Relaxed crystal structures

Ca3Hg (Pnma), relaxed in r2SCAN:
{"group": "Pnma", "cell": {"a": 8.03, "b": 10.274, "c": 6.849}, "sites": [["Ca", "4c", 0.0314, 0.25, 0.1329], ["Ca", "8d", 0.1768, 0.0608, 0.6592], ["Hg", "4c", 0.3808, 0.25, 0.9441]]}

Ca5Hg3 (I4/mcm), relaxed in r2SCAN:
{"group": "I4/mcm", "cell": {"a": 8.179, "c": 14.668}, "sites": [["Ca", "4c", 0, 0, 0], ["Ca", "16l", 0.1659, 0.6659, 0.1469], ["Hg", "4a", 0, 0, 0.25], ["Hg", "8h", 0.3677, 0.8677, 0]]}

CaHg2 (P6/mmm), relaxed in r2SCAN:
{"group": "P6/mmm", "cell": {"a": 4.937, "c": 3.584}, "sites": [["Ca", "1a", 0, 0, 0], ["Hg", "2d", "1/3", "2/3", 0.5]]}

Ca2Hg2Te (R-3m), relaxed in r2SCAN:
{"group": "R-3m", "cell": {"a": 4.843, "c": 21.47}, "sites": [["Te", "3a", 0, 0, 0], ["Ca", "6c", 0, 0, 0.4153], ["Hg", "6c", 0, 0, 0.1681]]}

CaHgSn (P63mc), relaxed in r2SCAN:
{"group": "P6_3mc", "cell": {"a": 4.834, "c": 7.805}, "sites": [["Ca", "2a", 0, 0, 0], ["Hg", "2b", "1/3", "2/3", 0.3146], ["Sn", "2b", "1/3", "2/3", 0.7128]]}

Ca3HgGe (P4/nmm), relaxed in r2SCAN:
{"group": "P4/nmm", "origin": 1, "cell": {"a": 5.207, "c": 10.717}, "sites": [["Ca", "2a", 0, 0, 0], ["Ca", "4f", 0, 0, 0.326], ["Ge", "2c", 0, 0.5, 0.1655], ["Hg", "2c", 0, 0.5, 0.5054]]}

Ca2HgTe (Cmcm), relaxed in r2SCAN:
{"group": "Cmcm", "cell": {"a": 4.376, "b": 24.815, "c": 4.548}, "sites": [["Hg", "4c", 0, 0.0412, 0.25], ["Ca", "4c", 0, 0.181, 0.25], ["Te", "4c", 0, 0.3108, 0.25], ["Ca", "4c", 0, 0.4354, 0.25]]}

Ca2Hg2Po (P-3m1), relaxed in r2SCAN:
{"group": "P-3m1", "cell": {"a": 4.856, "c": 21.838}, "sites": [["Po", "1a", 0, 0, 0], ["Ca", "2d", "1/3", "2/3", 0.0828], ["Po", "2d", "1/3", "2/3", 0.8344], ["Ca", "2c", 0, 0, 0.2498], ["Ca", "2c", 0, 0, 0.4175], ["Hg", "2d", "1/3", "2/3", 0.3349], ["Hg", "2d", "1/3", "2/3", 0.4983], ["Hg", "2d", "1/3", "2/3", 0.6587]]}

Ca3Hg4Po (R-3m), relaxed in r2SCAN:
{"group": "R-3m", "cell": {"a": 4.879, "c": 65.785}, "sites": [["Ca", "3a", 0, 0, 0], ["Ca", "3b", 0, 0, 0.5], ["Ca", "6c", 0, 0, 0.4448], ["Ca", "6c", 0, 0, 0.3888], ["Po", "6c", 0, 0, 0.306], ["Hg", "6c", 0, 0, 0.0848], ["Hg", "6c", 0, 0, 0.2481], ["Hg", "6c", 0, 0, 0.1384], ["Hg", "6c", 0, 0, 0.1941]]}

Ca3Hg4Te (R-3m), relaxed in r2SCAN:
{"group": "R-3m", "cell": {"a": 4.856, "c": 65.142}, "sites": [["Ca", "3a", 0, 0, 0], ["Ca", "3b", 0, 0, 0.5], ["Ca", "6c", 0, 0, 0.444], ["Ca", "6c", 0, 0, 0.3871], ["Te", "6c", 0, 0, 0.3068], ["Hg", "6c", 0, 0, 0.0836], ["Hg", "6c", 0, 0, 0.2491], ["Hg", "6c", 0, 0, 0.1379], ["Hg", "6c", 0, 0, 0.1944]]}

Ca3Hg2 (P4/mbm), relaxed in r2SCAN:
{"group": "P4/mbm", "cell": {"a": 8.442, "c": 4.231}, "sites": [["Ca", "2a", 0, 0, 0], ["Ca", "4h", 0.1576, 0.6576, 0.5], ["Hg", "4g", 0.3615, 0.8615, 0]]}

Ca3Hg4Po (R-3m), relaxed in PBEsol:
{"group": "R-3m", "cell": {"a": 4.845, "c": 64.295}, "sites": [["Ca", "3a", 0, 0, 0], ["Ca", "3b", 0, 0, 0.5], ["Ca", "6c", 0, 0, 0.4447], ["Ca", "6c", 0, 0, 0.3886], ["Po", "6c", 0, 0, 0.3061], ["Hg", "6c", 0, 0, 0.0849], ["Hg", "6c", 0, 0, 0.2486], ["Hg", "6c", 0, 0, 0.1384], ["Hg", "6c", 0, 0, 0.1941]]}

Ca3Hg4Po (P-3m1), relaxed in r2SCAN:
{"group": "P-3m1", "cell": {"a": 4.863, "c": 22.314}, "sites": [["Ca", "1a", 0, 0, 0], ["Ca", "1b", 0, 0, 0.5], ["Ca", "2c", 0, 0, 0.1718], ["Ca", "2c", 0, 0, 0.3368], ["Po", "2d", "1/3", "2/3", 0.0846], ["Hg", "2d", "1/3", "2/3", 0.2586], ["Hg", "2d", "1/3", "2/3", 0.7417], ["Hg", "2d", "1/3", "2/3", 0.4189], ["Hg", "2d", "1/3", "2/3", 0.5839]]}

Ca3Hg4Po (R3m), relaxed in r2SCAN:
{"group": "R3m", "cell": {"a": 4.874, "c": 66.19}, "sites": [["Ca", "3a", 0, 0, 0], ["Ca", "3a", 0, 0, 0.7217], ["Ca", "3a", 0, 0, 0.7772], ["Ca", "3a", 0, 0, 0.8319], ["Ca", "3a", 0, 0, 0.8867], ["Ca", "3a", 0, 0, 0.942], ["Po", "3a", 0, 0, 0.3604], ["Po", "3a", 0, 0, 0.638], ["Hg", "3a", 0, 0, 0.0841], ["Hg", "3a", 0, 0, 0.1372], ["Hg", "3a", 0, 0, 0.1933], ["Hg", "3a", 0, 0, 0.2464], ["Hg", "3a", 0, 0, 0.4177], ["Hg", "3a", 0, 0, 0.4714], ["Hg", "3a", 0, 0, 0.5259], ["Hg", "3a", 0, 0, 0.5798]]}
